Relaxed structures: TaC on ZnS(110)

The contact is strained to fit the semiconductor's face, in one or more orientations, and the learned potential PET-MAD chose the terminations. DFT then relaxed each cell, with the semiconductor's middle held.

A periodic cell with two interfaces (C60S74Ta72Zn65), relaxed in r2SCAN:
271
Lattice="0 5.388 0 -19.0495 0 0 1.7148 -2.3282 42.1814" pbc="T T T"
Zn -17.145 2.694 0
Zn -13.335 2.694 0
Zn -9.525 2.694 0
Zn -5.715 2.694 0
Zn -1.905 2.694 0
S -15.24 4.041 0
S -11.43 4.041 0
S -7.62 4.041 0
S -3.81 4.041 0
S 0 4.041 0
Zn -15.24 0 1.905
Zn -11.43 0 1.905
Zn -7.62 0 1.905
Zn -3.81 0 1.905
Zn 0 0 1.905
S -17.145 1.347 1.905
S -13.335 1.347 1.905
S -9.525 1.347 1.905
S -5.715 1.347 1.905
S -1.905 1.347 1.905
Zn -17.144 2.694 3.81
Zn -13.335 2.694 3.81
Zn -9.525 2.694 3.81
Zn -5.715 2.694 3.81
Zn -1.905 2.694 3.81
S -15.24 4.041 3.81
S -11.43 4.041 3.81
S -7.62 4.041 3.81
S -3.81 4.041 3.81
S 0 4.041 3.81
S -1.91 1.317 5.648
Zn -15.236 0.031 5.706
Zn -3.827 -0.02 5.702
Zn 0.01 0.013 5.708
S -9.546 1.323 5.705
S -5.735 1.305 5.708
S -17.14 1.376 5.727
S -13.329 1.364 5.742
Zn -11.429 -0.038 5.763
Zn -7.653 -0.041 5.753
Zn -1.827 2.685 7.509
Zn -5.751 2.647 7.609
Zn -17.155 2.786 7.575
Zn -13.365 2.786 7.593
S -7.659 3.92 7.634
S -3.811 3.944 7.569
S 0.014 4.106 7.65
Zn -9.568 2.558 7.69
S -11.44 4.044 7.733
S -15.262 4.133 7.68
Zn -3.685 0.175 9.161
S -5.757 1.131 9.428
S -1.856 1.427 9.378
Zn -0.029 0.117 9.541
Zn -15.313 0.152 9.527
S -9.481 1.228 9.543
S -17.185 1.512 9.52
S -13.421 1.496 9.533
Zn -7.731 -0.199 9.56
Zn -11.478 0.158 9.569
Zn -5.808 1.59 11.617
Zn -17.187 2.284 11.678
Zn -13.809 2.278 11.666
S -15.519 -0.486 11.925
S 0.173 -0.55 11.928
S -7.676 4.224 11.929
S -12.236 -0.437 12.003
S -4.387 4.058 12.019
S -2.804 1.374 12.135
S -10.627 2.277 12.113
Ta -17.15 0.403 13.714
Ta -13.913 0.377 13.733
Ta -6.016 3.216 13.738
Ta -1.258 0.446 13.798
Ta -10.775 0.514 13.809
Ta -7.507 0.487 13.811
Ta -4.401 0.452 13.794
Ta -2.888 3.131 13.798
Ta -15.519 3.183 13.77
Ta -12.248 3.226 13.792
Ta -9.115 3.191 13.791
Ta 0.317 3.2 13.83
C -15.52 1.339 14.901
C -12.321 1.353 14.948
C 0.334 1.353 14.943
C -17.131 4.027 14.948
C -9.115 1.388 14.958
C -5.986 1.395 15.013
C -13.945 4.038 14.958
C -10.707 4.051 14.986
C -7.541 4.114 15.019
C -4.418 4.059 15.039
C -1.27 4.051 14.97
C -2.845 1.368 15.063
Ta -15.544 -0.457 16.23
Ta -9.183 -0.418 16.239
Ta -17.113 2.237 16.2
Ta -13.902 2.238 16.179
Ta -12.355 -0.465 16.253
Ta -5.991 -0.418 16.308
Ta -2.783 -0.449 16.29
Ta 0.361 -0.448 16.259
Ta -10.734 2.255 16.278
Ta -7.583 2.297 16.283
Ta -4.417 2.26 16.295
Ta -1.222 2.264 16.263
C -17.102 0.449 17.547
C -13.934 0.447 17.536
C -15.516 3.141 17.535
C -10.76 0.458 17.568
C -7.581 0.474 17.587
C -4.396 0.459 17.596
C -1.22 0.451 17.579
C -12.35 3.144 17.558
C 0.365 3.149 17.571
C -9.166 3.166 17.581
C -5.993 3.166 17.593
C -2.813 3.151 17.589
Ta -15.517 1.347 18.868
Ta -12.35 1.347 18.891
Ta 0.364 1.338 18.885
Ta -9.163 1.351 18.914
Ta -5.991 1.376 18.927
Ta -2.819 1.355 18.911
Ta -17.102 4.032 18.901
Ta -13.935 4.033 18.891
Ta -10.751 4.044 18.899
Ta -7.576 4.049 18.918
Ta -1.226 4.036 18.921
Ta -4.408 4.057 18.93
C -15.518 -0.459 20.145
C -13.935 2.236 20.149
C -12.349 -0.455 20.155
C -2.807 -0.453 20.179
C 0.367 -0.456 20.165
C -9.178 -0.447 20.172
C -5.99 -0.445 20.177
C -17.102 2.236 20.151
C -10.766 2.243 20.161
C -1.215 2.237 20.168
C -7.588 2.252 20.18
C -4.394 2.25 20.183
Ta -17.088 0.445 21.41
Ta -13.948 0.441 21.406
Ta -7.578 0.445 21.43
Ta -4.403 0.446 21.433
Ta -1.213 0.447 21.422
Ta -10.77 0.455 21.421
Ta -15.512 3.126 21.424
Ta -12.356 3.127 21.42
Ta -9.185 3.135 21.427
Ta -5.992 3.131 21.437
Ta -2.806 3.123 21.437
Ta 0.37 3.134 21.435
C -12.362 1.334 22.744
C -9.177 1.335 22.746
C -5.992 1.333 22.748
C -2.803 1.328 22.747
C 0.377 1.327 22.747
C -15.521 1.325 22.752
C -17.096 4.027 22.765
C -13.947 4.025 22.755
C -10.768 4.03 22.752
C -7.584 4.033 22.753
C -4.397 4.028 22.759
C -1.209 4.022 22.755
Ta -12.365 -0.469 24.039
Ta -7.571 2.246 24.043
Ta -15.52 -0.46 24.087
Ta -9.174 -0.455 24.081
Ta -5.987 -0.451 24.099
Ta -2.789 -0.474 24.057
Ta 0.356 -0.462 24.074
Ta -17.102 2.226 24.093
Ta -13.94 2.231 24.088
Ta -10.758 2.219 24.091
Ta -4.406 2.213 24.083
Ta -1.222 2.216 24.09
C -13.922 0.441 25.346
C -10.774 0.392 25.328
C -12.369 3.121 25.347
C -9.182 3.122 25.334
C -5.986 3.111 25.326
C -2.801 3.113 25.333
C -17.116 0.445 25.362
C -4.36 0.403 25.352
C -1.244 0.405 25.361
C -7.585 0.454 25.356
C -15.522 3.128 25.403
C 0.384 3.118 25.368
Ta -4.391 -1.36 26.531
Ta -10.781 -1.316 26.544
Ta -15.515 1.286 26.541
Ta -12.33 1.293 26.477
Ta -9.14 1.305 26.513
Ta -6.01 1.306 26.522
Ta -2.812 1.298 26.501
Ta 0.335 1.295 26.505
Ta -7.579 -1.423 26.557
Ta -17.115 -1.319 26.602
Ta -13.916 -1.315 26.595
Ta -1.225 -1.345 26.564
S -9.207 -0.519 28.216
S -5.929 -0.512 28.214
S -7.589 2.179 28.189
S -2.845 -0.505 28.251
S -15.508 -0.429 28.403
S -12.257 -0.379 28.353
S 0.269 -0.406 28.369
Zn -17.216 2.248 28.629
Zn -13.774 2.25 28.626
S -2.068 1.819 30.617
Zn -0.277 0.441 30.736
S -9.75 1.79 30.68
Zn -15.45 0.328 30.781
Zn -11.569 0.457 30.774
S -17.322 1.694 30.809
S -13.574 1.698 30.805
S -5.854 1.792 30.779
Zn -7.805 0.71 31.123
Zn -3.943 0.668 31.116
S -15.439 -0.995 32.65
S -11.639 -0.976 32.606
S -0.189 -0.965 32.595
Zn -9.744 3.028 32.598
Zn -2.059 3.009 32.573
Zn -5.885 3.083 32.65
S -7.829 -0.995 32.672
S -3.951 -0.995 32.688
Zn -17.358 3.094 32.683
Zn -13.525 3.09 32.687
Zn -11.599 0.364 34.534
Zn -0.213 0.359 34.531
S -2.089 1.723 34.548
Zn -15.434 0.382 34.561
Zn -7.806 0.365 34.571
Zn -3.997 0.37 34.58
S -17.345 1.712 34.553
S -13.521 1.709 34.556
S -9.716 1.723 34.559
S -5.903 1.721 34.584
S -15.431 -0.982 36.457
S -11.622 -0.976 36.454
S -7.813 -0.982 36.477
S -3.995 -0.984 36.479
S -0.188 -0.976 36.453
Zn -17.342 3.06 36.464
Zn -13.519 3.062 36.464
Zn -9.715 3.058 36.46
Zn -5.905 3.062 36.469
Zn -2.093 3.056 36.456
Zn -15.43 0.366 38.371
Zn -11.62 0.366 38.371
Zn -7.81 0.366 38.371
Zn -4 0.366 38.371
Zn -0.19 0.366 38.371
S -17.335 1.713 38.371
S -13.525 1.713 38.371
S -9.715 1.713 38.371
S -5.905 1.713 38.371
S -2.095 1.713 38.371
S -15.43 -0.981 40.276
S -11.62 -0.981 40.276
S -7.81 -0.981 40.276
S -4 -0.981 40.276
S -0.19 -0.981 40.276
Zn -17.335 3.06 40.276
Zn -13.525 3.06 40.276
Zn -9.715 3.06 40.276
Zn -5.905 3.06 40.276
Zn -2.095 3.06 40.276

A periodic cell with two interfaces (C45S52Ta50Zn44), relaxed in r2SCAN:
191
Lattice="7.6198 5.388 0 -7.6198 5.388 0 -2.2911 -2.3905 36.5606" pbc="T T T"
Zn -1.905 2.694 0
Zn 1.905 2.694 0
S -3.81 4.041 0
S 0 4.041 0
S 3.81 4.041 0
Zn -1.905 8.082 0
Zn 1.905 8.082 0
S 0 9.429 0
Zn 0 0 1.905
S -1.905 1.347 1.905
S 1.905 1.347 1.905
Zn -3.81 5.388 1.905
Zn 0 5.388 1.905
Zn 3.81 5.388 1.905
S -1.905 6.735 1.905
S 1.905 6.735 1.905
Zn -1.905 2.694 3.81
Zn 1.905 2.694 3.81
S -3.81 4.041 3.81
S 0 4.041 3.81
S 3.81 4.041 3.81
Zn -1.905 8.082 3.81
Zn 1.905 8.082 3.81
S 0 9.429 3.81
Zn -0.02 -0.002 5.703
S -1.905 1.372 5.747
S 1.887 1.355 5.72
Zn -3.809 5.431 5.673
Zn -0.001 5.43 5.673
Zn 3.83 5.385 5.704
S 1.924 6.742 5.719
S -1.905 6.764 5.757
Zn 1.881 2.719 7.641
S 3.837 3.99 7.585
S -3.812 4.071 7.558
S 0.003 4.07 7.557
Zn 1.93 8.109 7.639
S -0.027 9.38 7.584
Zn -1.905 2.754 7.671
Zn -1.904 7.994 7.8
Zn -0.046 0.204 9.218
Zn 3.855 5.592 9.217
Zn -3.922 5.517 9.319
Zn 0.114 5.518 9.316
S -1.906 1.496 9.619
S 1.836 1.459 9.567
S 1.974 6.849 9.564
S -1.904 6.605 9.777
S -4.721 4.338 11.334
S 0.914 4.339 11.333
S 4.136 4.347 11.314
S -0.323 9.734 11.312
Ta -1.902 0.545 12.462
Ta -6.456 5.922 12.492
Ta 2.648 5.921 12.494
Ta -3.397 5.923 12.582
Ta -0.411 5.927 12.576
C -3.43 1.927 12.974
C -0.376 1.925 12.973
C 2.697 1.913 13.005
C -1.904 7.342 13.038
C 1.116 7.299 13.011
Ta -1.898 3.248 13.746
Ta -4.941 3.269 13.706
Ta 1.135 3.268 13.709
Ta 4.19 3.292 13.697
Ta -0.381 8.682 13.697
C -6.457 4.883 14.289
C -3.42 4.877 14.332
C -0.389 4.878 14.329
C 2.652 4.885 14.287
C 5.716 4.884 14.279
Ta -3.431 0.954 15.083
Ta -0.367 0.951 15.081
Ta -4.956 6.359 15.116
Ta -1.91 6.377 15.145
Ta 1.145 6.354 15.119
C -4.949 2.429 15.709
C -1.905 2.439 15.684
C 1.141 2.435 15.715
C -3.432 7.833 15.714
C -0.375 7.833 15.707
Ta -6.472 3.927 16.304
Ta -3.433 3.93 16.323
Ta -0.382 3.922 16.33
Ta 2.669 3.928 16.3
Ta 5.717 3.923 16.311
C -0.379 -0.025 17.069
C -4.954 5.366 17.077
C -1.904 5.362 17.076
C 1.148 5.365 17.069
C 4.191 5.365 17.066
Ta -1.905 1.493 17.701
Ta 1.137 1.482 17.714
Ta -3.428 6.869 17.727
Ta -0.379 6.867 17.722
Ta 2.678 6.877 17.715
C -3.427 2.938 18.399
C -0.378 2.934 18.397
C 2.668 2.944 18.391
C -6.477 2.952 18.385
C -1.905 8.342 18.385
Ta 1.145 4.41 19.046
Ta -8.001 4.398 19.08
Ta -4.959 4.401 19.066
Ta -1.907 4.41 19.054
Ta 4.201 4.406 19.064
C -1.905 0.524 19.719
C 1.146 0.522 19.721
C -3.431 5.914 19.715
C -0.379 5.917 19.701
C 2.67 5.912 19.708
Ta -3.43 1.963 20.484
Ta -0.382 1.971 20.469
Ta 2.669 1.963 20.487
Ta -1.904 7.358 20.457
Ta 1.148 7.353 20.463
C -1.911 3.448 21.065
C 1.15 3.446 21.056
C -7.999 3.454 21.101
C -4.955 3.465 21.073
C 4.196 3.461 21.066
Ta -0.375 4.894 21.629
Ta -1.916 -0.446 21.719
Ta -6.472 4.943 21.717
Ta -3.427 4.919 21.672
Ta 2.669 4.915 21.672
C 1.133 6.4 22.445
C -3.453 0.998 22.498
C -0.38 1.002 22.504
C -4.927 6.385 22.5
C -1.89 6.397 22.45
Ta -0.383 8.029 23.038
Ta -4.957 2.619 23.088
Ta -1.904 2.576 23.083
Ta 1.148 2.576 23.082
Ta 4.196 2.621 23.085
C -0.379 3.92 23.72
C -6.471 3.973 23.814
C -3.389 3.971 23.772
C 2.63 3.97 23.776
C 5.709 3.975 23.813
Ta -1.854 5.339 24.207
Ta 1.096 5.342 24.198
Ta -3.48 -0.042 24.334
Ta -4.898 5.345 24.333
Ta -0.382 -0.063 24.366
S -1.976 1.547 25.447
S 1.215 1.548 25.444
S -5.242 1.565 25.425
S -3.139 6.954 25.424
S -0.387 4.583 26.811
S -8.002 4.205 26.913
S -4.267 4.377 26.991
S 3.5 4.377 26.991
Zn -2.281 3.172 27.144
Zn 1.511 3.175 27.141
Zn -6.06 2.981 27.22
Zn -2.326 8.371 27.22
Zn -0.384 0.267 28.807
Zn -4.141 0.313 28.899
S -2.254 1.689 28.943
S 1.484 1.691 28.941
Zn -4.249 5.703 28.898
Zn -0.386 5.684 28.892
S -6.087 1.595 29.027
S -2.303 6.985 29.026
S -8.005 4.371 30.8
S -4.204 4.355 30.83
S -0.386 4.352 30.825
S 3.433 4.354 30.831
Zn -6.108 3.017 30.875
Zn -2.29 3.009 30.865
Zn 1.519 3.009 30.864
Zn -2.282 8.406 30.875
Zn -4.196 0.304 32.751
Zn -0.386 0.304 32.751
S -6.101 1.651 32.751
S -2.291 1.651 32.751
S 1.519 1.651 32.751
Zn -4.196 5.692 32.751
Zn -0.386 5.692 32.751
S -2.291 7.039 32.751
Zn -6.101 2.998 34.656
Zn -2.291 2.998 34.656
Zn 1.519 2.998 34.656
S -8.006 4.345 34.656
S -4.196 4.345 34.656
S -0.386 4.345 34.656
S 3.424 4.345 34.656
Zn -2.291 8.386 34.656

A periodic cell with two interfaces (C60S69Ta72Zn59), relaxed in r2SCAN:
260
Lattice="-7.6198 5.388 0 -3.8099 -10.776 0 2.408 2.7038 40.5687" pbc="T T T"
Zn -5.715 -8.082 0
S -7.62 -6.735 0
S -3.81 -6.735 0
Zn -9.525 -2.694 0
Zn -5.715 -2.694 0
Zn -1.905 -2.694 0
S -7.62 -1.347 0
S -3.81 -1.347 0
Zn -5.715 2.694 0
S -7.62 4.041 0
Zn -7.62 -5.388 1.905
Zn -3.81 -5.388 1.905
S -9.525 -4.041 1.905
S -5.715 -4.041 1.905
S -1.905 -4.041 1.905
Zn -7.62 0 1.905
Zn -3.81 0 1.905
Zn 0 0 1.905
S -5.715 1.347 1.905
S -1.905 1.347 1.905
Zn -5.715 -8.082 3.81
S -7.62 -6.735 3.81
S -3.81 -6.735 3.81
Zn -9.525 -2.694 3.81
Zn -5.715 -2.694 3.81
Zn -1.905 -2.694 3.81
S -7.62 -1.347 3.81
S -3.81 -1.347 3.81
Zn -5.715 2.694 3.81
S -7.62 4.041 3.81
S -5.724 -4.093 5.659
S -1.92 -4.071 5.708
S -9.532 -4.031 5.744
Zn -7.612 0.016 5.673
Zn -3.768 0.02 5.671
Zn -0.005 0.023 5.706
S -5.684 1.339 5.689
Zn -7.631 -5.426 5.769
Zn -3.826 -5.431 5.758
S -1.89 1.403 5.788
Zn -5.729 -2.755 7.527
S -7.653 -1.417 7.518
S -3.803 -1.416 7.516
Zn -9.637 -2.652 7.637
Zn -1.874 -2.7 7.583
Zn -5.61 2.693 7.584
S -7.569 3.956 7.552
Zn -5.702 -8.034 7.744
S -7.586 -6.652 7.796
S -3.85 -6.635 7.804
Zn -3.912 0.143 9.142
Zn -7.467 0.167 9.09
S -1.791 -4.062 9.493
S -9.668 -4.03 9.509
S -5.727 -3.708 9.549
Zn 0.123 -0.235 9.481
S -1.853 1.056 9.515
S -5.687 1.441 9.483
Zn -3.923 -5.07 9.635
Zn -7.56 -5.028 9.59
Zn -2.81 -8.808 11.632
Zn -1.27 -3.575 11.659
Zn -1.681 1.165 11.781
S -3.592 -1.997 12.049
S -9.004 -1.61 12.007
S -6.954 4.341 11.953
S -4.091 -5.312 12.058
S -7.6 -4.986 12.074
S -6.235 -0.281 12.1
S -4.041 2.57 12.099
Ta -4.928 4.279 13.733
Ta -3.265 -6.895 13.765
Ta -5.854 -5.092 13.823
Ta -3.004 -3.757 13.786
Ta -8.376 -3.318 13.806
Ta -5.471 -1.909 13.793
Ta -8.045 -0.153 13.778
Ta 0.143 0.682 13.825
Ta -5.2 1.16 13.844
Ta -2.68 -0.67 13.924
Ta -7.764 2.979 13.886
Ta -2.409 2.478 13.963
C -4.338 -8.388 15.001
C -6.905 -6.583 15.002
C -4.028 -5.276 15.034
C -9.452 -4.788 14.975
C -1.205 -3.93 15.043
C -6.571 -3.452 14.965
C -9.133 -1.655 15.028
C -0.878 -0.798 15.047
C -5.976 2.785 15.01
C -3.741 -2.138 15.087
C -6.285 -0.35 15.072
C -3.424 1.003 15.056
Ta -2.581 -8.55 16.297
Ta -5.095 -6.763 16.32
Ta -2.247 -5.412 16.322
Ta -7.644 -4.971 16.279
Ta -4.811 -3.616 16.298
Ta -1.915 -2.266 16.331
Ta -7.328 -1.856 16.282
Ta -4.454 -0.445 16.331
Ta -1.591 0.865 16.323
Ta -7.014 1.317 16.309
Ta -4.169 2.682 16.316
Ta -6.691 4.468 16.297
C -3.296 -6.91 17.601
C -5.854 -5.104 17.613
C -2.993 -3.766 17.62
C -8.379 -3.315 17.612
C -5.529 -1.972 17.619
C -2.664 -0.621 17.638
C -8.062 -0.174 17.613
C 0.203 0.726 17.624
C -5.209 1.182 17.632
C -2.357 2.53 17.627
C -7.735 2.98 17.626
C -4.888 4.332 17.612
Ta -4.045 -5.279 18.941
Ta -9.127 -1.659 18.946
Ta -0.546 2.377 18.943
Ta -5.938 2.828 18.943
Ta -5.616 5.98 18.943
Ta -1.179 -3.897 18.964
Ta -6.583 -3.463 18.957
Ta -3.728 -2.136 18.964
Ta -0.873 -0.76 18.959
Ta -6.276 -0.334 18.956
Ta -3.395 1.031 18.966
Ta -3.081 4.183 18.952
C -2.555 -8.546 20.219
C -5.093 -6.745 20.225
C -2.243 -5.397 20.22
C -7.641 -4.959 20.217
C -4.778 -3.616 20.217
C -1.919 -2.252 20.215
C -7.321 -1.809 20.209
C -4.458 -0.461 20.209
C -1.602 0.885 20.219
C -6.998 1.331 20.217
C -4.148 2.686 20.215
C -6.679 4.479 20.21
Ta -3.3 -6.901 21.484
Ta -5.841 -5.081 21.471
Ta -2.972 -3.743 21.471
Ta -8.361 -3.293 21.462
Ta -0.122 -2.4 21.48
Ta -5.518 -1.934 21.471
Ta -2.659 -0.609 21.475
Ta -8.058 -0.171 21.479
Ta 0.189 0.741 21.477
Ta -5.204 1.179 21.476
Ta -2.333 2.539 21.459
Ta -4.888 4.33 21.494
C -4.033 -5.247 22.802
C -1.183 -3.897 22.799
C -6.57 -3.451 22.789
C -3.713 -2.102 22.804
C -9.123 -1.652 22.805
C -0.868 -0.75 22.809
C -6.247 -0.309 22.811
C -3.39 1.03 22.814
C -0.545 2.386 22.819
C -5.933 2.843 22.794
C -3.067 4.182 22.796
C -5.629 5.988 22.802
Ta -2.541 -8.528 24.123
Ta -5.079 -6.734 24.139
Ta -2.244 -5.363 24.148
Ta -7.631 -4.953 24.121
Ta -4.764 -3.61 24.118
Ta -1.9 -2.237 24.117
Ta -7.32 -1.813 24.1
Ta -6.995 1.353 24.095
Ta -4.133 2.695 24.097
Ta -6.699 4.477 24.139
Ta -4.439 -0.476 24.16
Ta -1.586 0.906 24.151
C -8.02 -0.159 25.338
C -3.251 -6.871 25.436
C -5.841 -5.085 25.405
C -2.966 -3.722 25.417
C -8.37 -3.276 25.389
C -0.078 -2.422 25.436
C -5.533 -1.922 25.428
C -2.663 -0.583 25.422
C 0.235 0.733 25.447
C -5.212 1.196 25.36
C -2.357 2.554 25.429
C -4.89 4.312 25.354
Ta -6.529 -3.421 26.523
Ta -3.069 4.203 26.539
Ta -5.587 5.989 26.547
Ta -4.114 -5.221 26.592
Ta -1.168 -3.907 26.553
Ta -3.68 -2.146 26.603
Ta -9.073 -1.652 26.604
Ta -0.922 -0.784 26.612
Ta -3.407 1.058 26.635
Ta -5.859 2.847 26.564
Ta -6.29 -0.213 26.666
Ta -0.523 2.406 26.66
S -5.183 -6.666 28.284
S -1.82 -2.356 28.34
S -8.155 -0.154 28.317
S -1.625 0.888 28.343
S -2.354 -8.601 28.354
S -4.932 -3.444 28.359
S -5.182 1.298 28.401
Zn -6.521 4.554 28.732
S 0.582 -1.336 30.934
S -3.285 -6.587 31.01
S -7.083 -1.342 31.012
S -3.372 -1.14 30.995
S -3.331 4.128 30.959
Zn -1.506 -2.384 31.084
Zn -9.034 -2.364 31.396
Zn -5.165 -2.435 31.377
Zn -5.111 2.859 31.384
Zn -1.382 3.067 31.384
S -1.379 -3.954 32.841
Zn -3.262 -5.347 32.921
Zn -7.148 -0.014 32.866
Zn 0.513 0.049 32.897
S -1.395 1.365 32.936
Zn -3.303 5.373 32.893
S -5.202 -4.057 32.983
Zn -3.302 -0.004 32.953
S -5.228 1.323 33.018
S -5.203 6.733 32.958
Zn -1.394 -2.696 34.82
S -7.128 -1.317 34.848
S 0.501 -1.317 34.818
S -3.291 -6.707 34.854
Zn -9.017 -2.677 34.866
Zn -5.225 -2.672 34.861
S -3.3 -1.345 34.871
Zn -5.211 2.727 34.879
Zn -1.383 2.713 34.86
S -3.298 4.056 34.853
Zn -3.307 -5.378 36.759
S -5.212 -4.031 36.759
S -1.402 -4.031 36.759
Zn -7.117 0.01 36.759
Zn -3.307 0.01 36.759
Zn 0.503 0.01 36.759
S -5.212 1.357 36.759
S -1.402 1.357 36.759
Zn -3.307 5.398 36.759
S -5.212 6.745 36.759
S -3.307 -6.725 38.664
Zn -9.022 -2.684 38.664
Zn -5.212 -2.684 38.664
Zn -1.402 -2.684 38.664
S -7.117 -1.337 38.664
S -3.307 -1.337 38.664
S 0.503 -1.337 38.664
Zn -5.212 2.704 38.664
Zn -1.402 2.704 38.664
S -3.307 4.051 38.664

A periodic cell with two interfaces (C50S64Ta60Zn57), relaxed in r2SCAN:
231
Lattice="0 5.388 0 -15.2396 0 0 -1.3388 -2.1074 44.2849" pbc="T T T"
Zn -13.335 2.694 0
Zn -9.525 2.694 0
Zn -5.715 2.694 0
Zn -1.905 2.694 0
S -11.43 4.041 0
S -7.62 4.041 0
S -3.81 4.041 0
S 0 4.041 0
Zn -15.24 0 1.905
Zn -11.43 0 1.905
Zn -7.62 0 1.905
Zn -3.81 0 1.905
S -13.335 1.347 1.905
S -9.525 1.347 1.905
S -5.715 1.347 1.905
S -1.905 1.347 1.905
Zn -13.335 2.694 3.81
Zn -9.525 2.694 3.81
Zn -5.715 2.694 3.81
Zn -1.905 2.694 3.81
S -15.24 4.041 3.81
S -11.43 4.041 3.81
S -7.62 4.041 3.81
S -3.81 4.041 3.81
Zn -15.236 0.014 5.694
Zn -11.411 -0.004 5.718
Zn -7.622 -0.004 5.72
Zn -3.827 0.005 5.707
S -13.323 1.347 5.723
S -1.91 1.343 5.715
S -9.522 1.358 5.74
S -5.722 1.357 5.734
Zn -13.316 2.715 7.611
Zn -1.919 2.706 7.602
S -15.24 4.03 7.584
S -11.412 4.047 7.639
S -3.818 4.04 7.608
S -7.624 4.054 7.63
Zn -9.504 2.674 7.68
Zn -5.734 2.694 7.663
Zn -15.256 0.017 9.433
Zn -11.436 0.044 9.519
Zn -3.817 0.026 9.477
S -13.362 1.338 9.514
S -1.902 1.343 9.511
Zn -7.577 -0.03 9.584
S -9.518 1.349 9.626
S -5.69 1.357 9.582
S -15.272 4.06 11.33
Zn -13.428 2.64 11.406
Zn -1.892 2.658 11.399
Zn -9.453 2.936 11.364
S -11.554 4.023 11.374
S -3.737 4.051 11.361
Zn -5.678 2.717 11.503
S -7.503 4.077 11.45
Zn -15.386 4.728 13.491
Zn -12.185 4.715 13.475
Zn -3.411 4.741 13.488
S -4.824 1.802 13.746
S -13.878 1.873 13.71
S -1.74 1.9 13.713
S -10.868 1.881 13.849
S -7.766 1.868 13.9
S -9.325 4.601 13.937
Ta -7.831 0.124 15.643
Ta -13.892 0.174 15.609
Ta -1.729 0.18 15.596
Ta -15.437 2.765 15.555
Ta -12.407 2.757 15.593
Ta -9.328 2.804 15.589
Ta -6.256 2.765 15.611
Ta -3.268 2.782 15.552
Ta -10.829 0.158 15.661
Ta -4.783 0.157 15.665
C -15.435 1.035 16.818
C -3.259 1.038 16.824
C -6.277 1.062 16.846
C -13.922 3.737 16.785
C -10.879 3.71 16.819
C -7.801 3.705 16.837
C -4.753 3.739 16.827
C -1.712 3.735 16.764
C -12.402 1.041 16.851
C -9.307 1.001 16.852
Ta -15.427 -0.751 18.078
Ta -12.387 -0.753 18.089
Ta -9.341 -0.781 18.148
Ta -3.233 -0.752 18.09
Ta -6.288 -0.747 18.109
Ta -13.921 1.946 18.118
Ta -10.855 1.914 18.115
Ta -7.813 1.919 18.109
Ta -1.726 1.944 18.094
Ta -4.753 1.95 18.149
C -13.913 0.155 19.448
C -1.713 0.166 19.442
C -12.39 2.841 19.439
C -6.289 2.84 19.45
C -15.438 2.857 19.431
C -3.227 2.858 19.44
C -10.867 0.14 19.467
C -7.813 0.144 19.472
C -4.757 0.154 19.459
C -9.342 2.827 19.457
Ta -12.385 1.04 20.791
Ta -9.336 1.047 20.802
Ta -15.436 1.063 20.79
Ta -6.292 1.052 20.804
Ta -3.239 1.05 20.79
Ta -10.867 3.742 20.808
Ta -7.808 3.747 20.797
Ta -4.761 3.75 20.789
Ta -13.915 3.76 20.796
Ta -1.713 3.753 20.783
C -15.432 -0.731 22.067
C -12.386 -0.738 22.082
C -9.341 -0.747 22.084
C -6.289 -0.738 22.075
C -3.236 -0.722 22.069
C -10.862 1.95 22.073
C -13.905 1.961 22.063
C -7.817 1.954 22.079
C -4.766 1.97 22.064
C -1.718 1.973 22.066
Ta -4.772 0.191 23.341
Ta -1.698 0.188 23.338
Ta -3.242 2.875 23.333
Ta -13.903 0.172 23.351
Ta -10.866 0.175 23.361
Ta -7.824 0.171 23.358
Ta -15.427 2.865 23.355
Ta -12.382 2.859 23.355
Ta -9.34 2.852 23.364
Ta -6.293 2.863 23.355
C -15.426 1.081 24.699
C -12.379 1.069 24.72
C -9.346 1.065 24.723
C -6.294 1.079 24.7
C -3.239 1.075 24.677
C -13.904 3.779 24.711
C -10.862 3.753 24.726
C -7.817 3.775 24.713
C -4.763 3.775 24.686
C -1.717 3.777 24.687
Ta -15.455 -0.695 26.012
Ta -12.386 -0.723 26.045
Ta -9.337 -0.722 26.043
Ta -6.264 -0.703 26.012
Ta -3.24 -0.71 25.995
Ta -13.91 1.983 26.011
Ta -7.813 1.98 26.018
Ta -4.749 1.979 26.015
Ta -1.734 1.981 26.012
Ta -10.861 1.959 26.062
C -13.902 0.204 27.321
C -7.818 0.202 27.321
C -4.773 0.201 27.339
C -1.71 0.204 27.339
C -15.422 2.891 27.274
C -6.301 2.889 27.277
C -3.24 2.888 27.31
C -10.861 0.169 27.372
C -12.384 2.871 27.36
C -9.338 2.869 27.361
Ta -3.242 1.047 28.472
Ta -4.739 3.782 28.515
Ta -1.742 3.783 28.514
Ta -15.405 1.141 28.553
Ta -12.374 1.063 28.648
Ta -9.348 1.063 28.647
Ta -6.316 1.139 28.554
Ta -13.937 3.807 28.57
Ta -10.861 3.757 28.601
Ta -7.785 3.807 28.569
S -3.243 -0.502 30.343
S -15.551 2.875 30.263
S -6.175 2.875 30.264
S -14.017 0.17 30.377
S -7.707 0.171 30.378
S -10.862 0.105 30.463
Zn -12.624 2.888 30.786
Zn -9.105 2.892 30.786
Zn -10.862 0.722 32.849
Zn -14.693 0.736 32.858
Zn -7.032 0.737 32.859
S -5.081 1.851 32.874
S -1.404 1.851 32.873
S -12.749 2.066 32.905
S -8.976 2.067 32.905
Zn -3.242 0.612 33.156
S -14.684 -0.753 34.682
S -7.041 -0.753 34.682
S -10.863 -0.674 34.706
Zn -5.17 3.174 34.722
Zn -1.316 3.174 34.721
S -3.243 -0.908 34.843
Zn -12.764 3.382 34.824
Zn -8.962 3.382 34.824
Zn -14.688 0.57 36.623
Zn -7.038 0.571 36.623
Zn -3.243 0.548 36.668
Zn -10.863 0.636 36.66
S -5.15 1.905 36.693
S -1.336 1.905 36.693
S -12.779 1.952 36.656
S -8.947 1.952 36.656
S -10.863 -0.749 38.548
S -14.669 -0.755 38.556
S -7.057 -0.755 38.556
S -3.243 -0.775 38.592
Zn -12.773 3.288 38.573
Zn -8.954 3.288 38.573
Zn -5.153 3.275 38.565
Zn -1.334 3.275 38.565
Zn -14.673 0.587 40.475
Zn -10.863 0.587 40.475
Zn -7.054 0.587 40.475
Zn -3.244 0.587 40.475
S -12.768 1.934 40.475
S -8.959 1.934 40.475
S -5.149 1.934 40.475
S -1.339 1.934 40.475
S -14.673 -0.76 42.38
S -10.863 -0.76 42.38
S -7.054 -0.76 42.38
S -3.244 -0.76 42.38
Zn -12.768 3.281 42.38
Zn -8.959 3.281 42.38
Zn -5.149 3.281 42.38
Zn -1.339 3.281 42.38
